Relaxed surfaces of Fe2Co2Al (R-3m)

Miller indices refer to the conventional cell with roughly a = 4.0 Å, c = 12.5 Å. A slab's termination, or an adsorbate's site, needn't be the most stable one. Unless it was free, the lattice is the bulk crystal's, which may come from another functional.

A (01-15) slab (6 Al, 12 Co and 12 Fe atoms, net moment 51.9 μB), relaxed in r2SCAN:
30
Lattice="4.0098 0 0 2.0049 7.1338 0 0 0 24.437" pbc="T T F"
Al 4.01 2.986 7.054
Fe 4.01 5.745 7.093
Co 2.005 1.526 7.165
Co 2.005 4.438 7.241
Fe 4.01 0.193 7.275
Fe 2.005 2.965 9.102
Co 2.005 5.867 9.149
Al 2.005 0.178 9.191
Co 4.01 1.628 9.197
Fe 4.01 4.502 9.217
Fe 4.01 0.167 11.136
Co 4.01 3.047 11.165
Al 2.005 4.493 11.206
Co 4.01 5.94 11.232
Fe 2.005 1.7 11.28
Co 2.005 0.238 13.205
Al 4.01 1.685 13.231
Fe 4.01 4.478 13.157
Co 2.005 3.131 13.272
Fe 2.005 6.011 13.301
Fe 2.005 1.676 15.22
Co 2.005 4.55 15.24
Al 4.01 6 15.246
Co 4.01 0.311 15.288
Fe 4.01 3.213 15.335
Co 4.01 1.74 17.196
Fe 2.005 5.985 17.162
Fe 2.005 0.433 17.344
Co 4.01 4.652 17.272
Al 2.005 3.192 17.383

A (11-20) slab (6 Al, 12 Co and 12 Fe atoms, net moment 51.7 μB), relaxed in r2SCAN:
30
Lattice="4.7701 0 0 1.3994 6.0724 0 0 0 24.1644" pbc="T T F"
Al 0 0 6.995
Fe 2.304 1.271 7.116
Co 4.431 2.46 7.118
Co 1.739 3.613 7.118
Fe 3.866 4.801 7.116
Co 3.452 0.593 9.078
Fe 0.824 1.773 9.068
Al 3.085 3.036 9.082
Fe 5.346 4.299 9.068
Co 2.718 5.479 9.078
Al 0 0 11.086
Fe 2.27 1.257 11.08
Co 4.412 2.449 11.078
Co 1.758 3.624 11.078
Fe 3.899 4.816 11.08
Co 3.443 0.587 13.086
Fe 0.815 1.779 13.085
Al 3.085 3.036 13.079
Fe 5.355 4.293 13.085
Co 2.727 5.485 13.086
Al 0 0 15.082
Fe 2.261 1.263 15.097
Co 4.403 2.443 15.087
Co 1.767 3.629 15.087
Fe 3.909 4.809 15.097
Co 3.424 0.577 17.046
Fe 0.781 1.765 17.048
Fe 5.389 4.307 17.048
Co 2.746 5.496 17.046
Al 3.085 3.036 17.17

A (01-18) slab (8 Al, 16 Co and 16 Fe atoms, net moment 69.5 μB), relaxed in r2SCAN:
40
Lattice="4.0098 0 0 0 10.156 0 0 0 25.0988" pbc="T T F"
Fe 0 1.088 7.19
Co 2.005 2.477 7.341
Al 0 3.882 7.495
Co 2.005 5.253 7.952
Fe 0 6.563 8.054
Fe 2.005 8.049 8.524
Co 0 9.344 8.682
Al 2.005 0.601 8.899
Co 0 2.061 9.296
Fe 2.005 3.41 9.497
Fe 0 4.893 9.909
Co 2.005 6.238 10.102
Al 0 7.639 10.432
Co 2.005 9.059 10.716
Fe 0 0.247 10.894
Fe 2.005 1.714 11.328
Co 0 3.072 11.518
Al 2.005 4.481 11.856
Co 0 5.893 12.161
Fe 2.005 7.24 12.333
Fe 0 8.712 12.765
Co 2.005 10.058 12.938
Al 0 1.314 13.243
Co 2.005 2.723 13.581
Fe 0 4.082 13.771
Fe 2.005 5.548 14.205
Co 0 6.892 14.382
Al 2.005 8.313 14.667
Co 0 9.714 14.996
Fe 2.005 0.903 15.19
Fe 0 2.385 15.602
Co 2.005 3.734 15.803
Al 0 5.194 16.2
Co 2.005 6.608 16.417
Fe 0 7.902 16.575
Fe 2.005 9.388 17.045
Co 0 0.542 17.147
Al 2.005 1.913 17.604
Co 0 3.318 17.758
Fe 2.005 4.708 17.909

A (0001) slab (3 Al, 6 Co and 6 Fe atoms, net moment 25.8 μB), relaxed in r2SCAN:
15
Lattice="4.0098 0 0 -2.0049 3.4726 0 0 0 25.6377" pbc="T T F"
Fe 0 0 7.175
Co 2.005 1.158 7.845
Al 0 2.315 8.595
Co 0 0 9.518
Fe 2.005 1.158 10.249
Fe 0 2.315 11.232
Co 0 0 11.951
Al 2.005 1.158 12.819
Co 0 2.315 13.687
Fe 0 0 14.405
Fe 2.005 1.158 15.389
Co 0 2.315 16.119
Al 0 0 17.043
Co 2.005 1.158 17.793
Fe 0 2.315 18.462
